Relaxed structures: P21/m MoTe2(001) on Cmce P(010)

4 cells of MoTe2(001) on 6 of P(010), with [100] along [100]; the film is strained by +3.9% and −3.9% in the plane and +0.5% along its normal. The learned potential PET-MAD placed the film on the substrate, for up to three pairs of terminations. DFT then relaxed up to 6 Å on each side of the interface, with the rest of the substrate held and the rest of the film rigid, and the same atoms of each slab alone.

The interface (16 Mo, 120 P and 32 Te atoms), relaxed in r2SCAN+rVV10:
168
Lattice="6.5743 0 0 0 13.451 0 0 0 51.2" pbc="T T F"
P 3.279 0.436 6.721
P 6.566 0.436 6.721
P 1.636 1.893 6.728
P 4.923 1.893 6.728
P 3.279 4.92 6.721
P 6.566 4.92 6.721
P 1.636 6.376 6.728
P 4.923 6.376 6.728
P 3.279 9.404 6.721
P 6.566 9.404 6.721
P 1.636 10.86 6.728
P 4.923 10.86 6.728
P 1.636 2.674 8.818
P 4.923 2.674 8.818
P 3.278 4.137 8.813
P 6.565 4.137 8.813
P 1.636 7.158 8.818
P 4.923 7.158 8.818
P 3.278 8.621 8.813
P 6.565 8.621 8.813
P 1.636 11.642 8.818
P 4.923 11.642 8.818
P 3.278 13.105 8.813
P 6.565 13.105 8.813
P 1.644 0.387 12.033
P 4.931 0.387 12.033
P 0 1.855 12.033
P 3.287 1.855 12.033
P 1.644 4.871 12.033
P 4.931 4.871 12.033
P 0 6.339 12.033
P 3.287 6.339 12.033
P 1.644 9.354 12.033
P 4.931 9.354 12.033
P 0 10.822 12.033
P 3.287 10.822 12.033
P 0 2.629 14.144
P 3.287 2.629 14.144
P 1.644 4.097 14.144
P 4.931 4.097 14.144
P 0 7.112 14.144
P 3.287 7.112 14.144
P 1.644 8.58 14.144
P 4.931 8.58 14.144
P 0 11.596 14.144
P 3.287 11.596 14.144
P 1.644 13.064 14.144
P 4.931 13.064 14.144
P 0 0.387 17.363
P 3.287 0.387 17.363
P 1.644 1.855 17.363
P 4.931 1.855 17.363
P 0 4.871 17.363
P 3.287 4.871 17.363
P 1.644 6.339 17.363
P 4.931 6.339 17.363
P 0 9.354 17.363
P 3.287 9.354 17.363
P 1.644 10.822 17.363
P 4.931 10.822 17.363
P 1.644 2.629 19.474
P 4.931 2.629 19.474
P 0 4.097 19.474
P 3.287 4.097 19.474
P 1.644 7.112 19.474
P 4.931 7.112 19.474
P 0 8.58 19.474
P 3.287 8.58 19.474
P 1.644 11.596 19.474
P 4.931 11.596 19.474
P 0 13.064 19.474
P 3.287 13.064 19.474
P 1.644 0.387 22.693
P 4.931 0.387 22.693
P 0 1.855 22.693
P 3.287 1.855 22.693
P 1.644 4.871 22.693
P 4.931 4.871 22.693
P 0 6.339 22.693
P 3.287 6.339 22.693
P 1.644 9.354 22.693
P 4.931 9.354 22.693
P 0 10.822 22.693
P 3.287 10.822 22.693
P 0 2.629 24.804
P 3.287 2.629 24.804
P 1.644 4.097 24.804
P 4.931 4.097 24.804
P 0 7.112 24.804
P 3.287 7.112 24.804
P 1.644 8.58 24.804
P 4.931 8.58 24.804
P 0 11.596 24.804
P 3.287 11.596 24.804
P 1.644 13.064 24.804
P 4.931 13.064 24.804
P 3.288 0.294 28.011
P 1.635 1.765 28.005
P 6.568 4.763 28.038
P 1.635 6.242 28.022
P 4.936 6.252 28.047
P 3.294 9.266 28.014
P 1.643 10.734 28.047
P 4.935 10.747 28.041
P 6.568 0.285 28.059
P 4.934 1.769 28.059
P 3.289 4.778 28.05
P 6.57 9.262 28.056
P 1.639 2.517 30.123
P 1.639 7.023 30.133
P 3.293 8.482 30.122
P 3.29 12.997 30.129
P 4.933 2.533 30.186
P 0.009 4.004 30.161
P 3.28 4.003 30.167
P 4.932 7.007 30.169
P 6.571 8.497 30.178
P 1.657 11.498 30.167
P 4.919 11.505 30.167
P 0.003 12.968 30.186
Te 2.567 5.944 33.541
Te 2.575 2.578 33.576
Te 2.533 9.331 33.552
Te 2.538 12.674 33.586
Te 5.9 0.911 34.098
Te 5.898 4.258 34.09
Te 5.895 7.628 34.078
Te 5.903 11.004 34.094
Mo 1.842 0.91 35.537
Mo 1.85 4.271 35.514
Mo 1.845 7.629 35.501
Mo 1.836 10.993 35.538
Mo 4.263 9.312 35.644
Mo 4.27 2.591 35.677
Mo 4.267 5.949 35.651
Mo 4.266 12.678 35.669
Te 0.217 2.598 37.076
Te 0.211 5.953 37.055
Te 0.203 9.3 37.057
Te 0.208 12.676 37.078
Te 3.55 0.905 37.642
Te 3.543 4.279 37.63
Te 3.54 7.632 37.614
Te 3.557 10.985 37.63
Te 6.212 0.909 40.66
Te 6.212 4.271 40.66
Te 6.212 7.634 40.66
Te 6.212 10.997 40.66
Te 2.906 2.589 41.261
Te 2.906 5.952 41.261
Te 2.906 9.314 41.261
Te 2.906 12.677 41.261
Mo 0.366 2.588 42.622
Mo 0.366 5.95 42.622
Mo 0.366 9.313 42.622
Mo 0.366 12.676 42.622
Mo 4.558 0.904 42.795
Mo 4.558 4.267 42.795
Mo 4.558 7.63 42.795
Mo 4.558 10.992 42.795
Te 2.016 0.903 44.18
Te 2.016 4.266 44.18
Te 2.016 7.629 44.18
Te 2.016 10.991 44.18
Te 5.295 2.586 44.753
Te 5.295 5.948 44.753
Te 5.295 9.311 44.753
Te 5.295 12.674 44.753

The strained slab of P21/m MoTe2(001) alone (16 Mo and 32 Te atoms), relaxed in r2SCAN+rVV10:
48
Lattice="6.5743 0 0 0 13.451 0 0 0 25.6" pbc="T T F"
Te 2.567 2.581 7.178
Te 2.564 5.944 7.182
Te 2.566 9.307 7.179
Te 2.564 12.67 7.181
Te 5.898 0.9 7.734
Te 5.899 4.263 7.729
Te 5.897 7.625 7.734
Te 5.899 10.988 7.729
Mo 1.846 0.903 9.142
Mo 1.844 4.259 9.143
Mo 1.845 7.629 9.142
Mo 1.844 10.985 9.143
Mo 4.262 2.587 9.291
Mo 4.261 5.939 9.291
Mo 4.262 9.311 9.291
Mo 4.261 12.664 9.291
Te 0.212 2.581 10.69
Te 0.213 5.944 10.686
Te 0.212 9.307 10.689
Te 0.213 12.67 10.686
Te 3.534 0.9 11.251
Te 3.529 4.263 11.257
Te 3.533 7.625 11.252
Te 3.529 10.988 11.256
Te 6.084 0.902 14.232
Te 6.084 4.265 14.232
Te 6.084 7.628 14.232
Te 6.084 10.99 14.232
Te 2.777 2.582 14.833
Te 2.777 5.945 14.833
Te 2.777 9.308 14.833
Te 2.777 12.671 14.833
Mo 0.238 2.581 16.194
Mo 0.238 5.944 16.194
Mo 0.238 9.307 16.194
Mo 0.238 12.669 16.194
Mo 4.43 0.898 16.367
Mo 4.43 4.261 16.367
Mo 4.43 7.623 16.367
Mo 4.43 10.986 16.367
Te 1.888 0.897 17.752
Te 1.888 4.26 17.752
Te 1.888 7.622 17.752
Te 1.888 10.985 17.752
Te 5.167 2.579 18.325
Te 5.167 5.942 18.325
Te 5.167 9.305 18.325
Te 5.167 12.667 18.325

The interface (16 Mo, 120 P and 32 Te atoms), relaxed in r2SCAN+rVV10:
168
Lattice="6.5743 0 0 0 13.451 0 0 0 51.2" pbc="T T F"
P 3.279 0.436 6.722
P 6.566 0.436 6.722
P 1.636 1.893 6.728
P 4.923 1.893 6.728
P 3.279 4.92 6.722
P 6.566 4.92 6.722
P 1.636 6.376 6.728
P 4.923 6.376 6.728
P 3.279 9.404 6.722
P 6.566 9.404 6.722
P 1.636 10.86 6.728
P 4.923 10.86 6.728
P 1.636 2.674 8.818
P 4.923 2.674 8.818
P 3.278 4.137 8.814
P 6.565 4.137 8.814
P 1.636 7.158 8.818
P 4.923 7.158 8.818
P 3.278 8.621 8.814
P 6.565 8.621 8.814
P 1.636 11.642 8.818
P 4.923 11.642 8.818
P 3.278 13.105 8.814
P 6.565 13.105 8.814
P 1.644 0.387 12.034
P 4.931 0.387 12.034
P 0 1.855 12.034
P 3.287 1.855 12.034
P 1.644 4.871 12.034
P 4.931 4.871 12.034
P 0 6.339 12.034
P 3.287 6.339 12.034
P 1.644 9.354 12.034
P 4.931 9.354 12.034
P 0 10.822 12.034
P 3.287 10.822 12.034
P 0 2.629 14.145
P 3.287 2.629 14.145
P 1.644 4.097 14.145
P 4.931 4.097 14.145
P 0 7.112 14.145
P 3.287 7.112 14.145
P 1.644 8.58 14.145
P 4.931 8.58 14.145
P 0 11.596 14.145
P 3.287 11.596 14.145
P 1.644 13.064 14.145
P 4.931 13.064 14.145
P 0 0.387 17.363
P 3.287 0.387 17.363
P 1.644 1.855 17.363
P 4.931 1.855 17.363
P 0 4.871 17.363
P 3.287 4.871 17.363
P 1.644 6.339 17.363
P 4.931 6.339 17.363
P 0 9.354 17.363
P 3.287 9.354 17.363
P 1.644 10.822 17.363
P 4.931 10.822 17.363
P 1.644 2.629 19.474
P 4.931 2.629 19.474
P 0 4.097 19.474
P 3.287 4.097 19.474
P 1.644 7.112 19.474
P 4.931 7.112 19.474
P 0 8.58 19.474
P 3.287 8.58 19.474
P 1.644 11.596 19.474
P 4.931 11.596 19.474
P 0 13.064 19.474
P 3.287 13.064 19.474
P 1.644 0.387 22.693
P 4.931 0.387 22.693
P 0 1.855 22.693
P 3.287 1.855 22.693
P 1.644 4.871 22.693
P 4.931 4.871 22.693
P 0 6.339 22.693
P 3.287 6.339 22.693
P 1.644 9.354 22.693
P 4.931 9.354 22.693
P 0 10.822 22.693
P 3.287 10.822 22.693
P 0 2.629 24.804
P 3.287 2.629 24.804
P 1.644 4.097 24.804
P 4.931 4.097 24.804
P 0 7.112 24.804
P 3.287 7.112 24.804
P 1.644 8.58 24.804
P 4.931 8.58 24.804
P 0 11.596 24.804
P 3.287 11.596 24.804
P 1.644 13.064 24.804
P 4.931 13.064 24.804
P 0.008 0.401 28.002
P 4.93 1.874 28.016
P 0.004 4.882 28.049
P 3.285 4.87 28.041
P 4.927 6.35 28.018
P 0.007 9.373 28.021
P 1.648 10.853 28.04
P 3.285 0.398 28.062
P 1.649 1.881 28.057
P 1.65 6.354 28.053
P 3.282 9.367 28.05
P 4.93 10.839 28.051
P 4.934 2.623 30.136
P 4.927 7.131 30.129
P 0.005 8.592 30.133
P 0.009 13.101 30.119
P 1.639 2.646 30.186
P 3.298 4.107 30.165
P 6.566 4.122 30.17
P 1.648 7.119 30.176
P 3.289 8.609 30.173
P 1.636 11.611 30.164
P 4.943 11.615 30.168
P 3.289 13.084 30.189
Te 5.804 9.681 33.548
Te 5.831 2.946 33.587
Te 5.836 6.294 33.554
Te 5.796 13.042 33.582
Te 2.459 1.261 34.098
Te 2.457 4.619 34.093
Te 2.463 7.994 34.078
Te 2.459 11.364 34.092
Mo 6.527 1.262 35.543
Mo 6.532 4.63 35.54
Mo 6.523 7.993 35.507
Mo 6.519 11.352 35.524
Mo 4.098 6.311 35.637
Mo 4.094 9.673 35.645
Mo 4.096 2.943 35.661
Mo 4.091 13.032 35.671
Te 1.592 2.947 37.078
Te 1.597 6.321 37.058
Te 1.588 9.668 37.058
Te 1.584 13.025 37.078
Te 4.797 1.266 37.637
Te 4.792 4.636 37.623
Te 4.807 7.989 37.609
Te 4.802 11.343 37.627
Te 0.854 1.269 40.631
Te 0.854 4.632 40.631
Te 0.854 7.995 40.631
Te 0.854 11.357 40.631
Te 4.149 2.946 41.239
Te 4.149 6.309 41.239
Te 4.149 9.671 41.239
Te 4.149 13.034 41.239
Mo 0.122 2.948 42.591
Mo 0.122 6.311 42.591
Mo 0.122 9.674 42.591
Mo 0.122 13.037 42.591
Mo 2.503 1.266 42.772
Mo 2.503 4.628 42.772
Mo 2.503 7.991 42.772
Mo 2.503 11.354 42.772
Te 5.044 1.264 44.152
Te 5.044 4.627 44.152
Te 5.044 7.99 44.152
Te 5.044 11.353 44.152
Te 1.763 2.948 44.728
Te 1.763 6.311 44.728
Te 1.763 9.674 44.728
Te 1.763 13.036 44.728

The strained slab of P21/m MoTe2(001) alone (16 Mo and 32 Te atoms), relaxed in r2SCAN+rVV10:
48
Lattice="6.5743 0 0 0 13.451 0 0 0 25.6" pbc="T T F"
Te 5.811 2.952 7.089
Te 5.811 6.314 7.089
Te 5.811 9.678 7.089
Te 5.811 13.039 7.089
Te 2.467 1.27 7.635
Te 2.466 4.633 7.633
Te 2.466 7.995 7.635
Te 2.466 11.358 7.633
Mo 6.526 1.27 9.054
Mo 6.528 4.633 9.054
Mo 6.526 7.995 9.054
Mo 6.528 11.358 9.054
Mo 4.105 2.951 9.191
Mo 4.105 6.314 9.191
Mo 4.105 9.677 9.191
Mo 4.105 13.04 9.191
Te 1.593 2.951 10.592
Te 1.593 6.315 10.592
Te 1.593 9.676 10.592
Te 1.593 13.04 10.592
Te 4.812 1.27 11.158
Te 4.813 4.633 11.158
Te 4.812 7.996 11.158
Te 4.813 11.358 11.158
Te 0.846 1.272 14.226
Te 0.846 4.635 14.226
Te 0.846 7.997 14.226
Te 0.846 11.36 14.226
Te 4.141 2.949 14.834
Te 4.141 6.311 14.834
Te 4.141 9.674 14.834
Te 4.141 13.037 14.834
Mo 0.113 2.951 16.186
Mo 0.113 6.314 16.186
Mo 0.113 9.677 16.186
Mo 0.113 13.039 16.186
Mo 2.495 1.268 16.367
Mo 2.495 4.631 16.367
Mo 2.495 7.994 16.367
Mo 2.495 11.357 16.367
Te 5.036 1.267 17.748
Te 5.036 4.63 17.748
Te 5.036 7.993 17.748
Te 5.036 11.355 17.748
Te 1.754 2.951 18.324
Te 1.754 6.314 18.324
Te 1.754 9.677 18.324
Te 1.754 13.039 18.324
